Relaxed structures: R-3m KLaS2(0001) on R-3m KNdS2(0001)

2 cells of KLaS2(0001) on 2 of KNdS2(0001), with [11-20] along [11-20]; the film is strained by −2.3% and −2.3% in the plane and +2.2% along its normal. The learned potential PET-MAD placed the film on the substrate, for up to three pairs of terminations. DFT then relaxed up to 6 Å on each side of the interface, with the rest of the substrate held and the rest of the film rigid, and the same atoms of each slab alone.

The interface (12 K, 6 La, 6 Nd and 24 S atoms), relaxed in r2SCAN+rVV10:
48
Lattice="-2.0861 3.6132 0 -6.2582 -3.6132 0 0 0 57.6" pbc="T T F"
K -4.202 -0.017 7.014
S -2.113 -1.218 8.789
S -6.242 -1.193 8.853
Nd -4.189 -2.416 10.447
Nd -2.073 1.212 10.366
S -4.151 0.015 11.999
S -0.024 -0.013 11.995
K -6.258 -1.204 14.071
K -2.086 -1.204 14.071
S -4.172 -2.409 16.179
S -2.086 1.204 16.179
Nd -4.172 0 17.716
Nd 0 0 17.716
S -6.258 -1.204 19.253
S -2.086 -1.204 19.253
K -4.172 -2.409 21.361
K -2.086 1.204 21.361
S -4.173 -0.002 23.48
S -2.087 3.611 23.48
Nd -6.26 -1.207 25.019
Nd -4.173 2.406 25.02
S -6.259 1.201 26.559
S -2.087 1.202 26.559
K -4.174 -0.008 28.675
K -0.001 -0.001 28.675
S -6.26 -1.211 30.793
S -4.174 2.402 30.792
La -6.26 1.198 32.381
La -2.087 1.197 32.38
S -4.174 -0.007 33.969
S -2.088 3.606 33.968
K -6.259 -1.213 36.082
K -4.173 2.4 36.082
S -6.26 1.195 38.207
S -2.088 1.195 38.207
La -4.173 -0.009 39.794
La -2.087 3.604 39.794
S -6.259 -1.213 41.382
S -4.173 2.401 41.382
K -6.259 1.196 43.504
K -2.087 1.196 43.504
S -4.15 0.005 45.582
S -2.111 3.592 45.581
La -6.244 -1.204 47.132
La -4.188 2.391 47.211
S -6.276 1.189 48.728
S -2.06 1.212 48.79
K -8.317 0.005 50.565

The strained slab of R-3m KLaS2(0001) alone (6 K, 6 La and 12 S atoms), relaxed in r2SCAN+rVV10:
24
Lattice="-2.0861 3.6132 0 -6.2582 -3.6132 0 0 0 34.56" pbc="T T F"
K -2.132 3.574 6.5
S -6.292 -1.236 8.253
S -4.154 2.408 8.335
La -6.246 1.199 9.834
La -2.106 1.181 9.924
S -8.321 0.001 11.471
S -4.205 -0.031 11.454
K -6.259 -1.218 13.568
K -4.173 2.395 13.568
S -6.26 1.19 15.693
S -2.088 1.19 15.693
La -4.173 -0.014 17.281
La -2.087 3.599 17.281
S -6.259 -1.218 18.869
S -4.173 2.396 18.869
K -6.259 1.191 20.99
K -2.087 1.191 20.99
S -4.15 0 23.068
S -2.111 3.587 23.067
La -6.244 -1.209 24.618
La -4.188 2.386 24.698
S -6.276 1.184 26.215
S -2.06 1.207 26.276
K -8.317 0 28.051
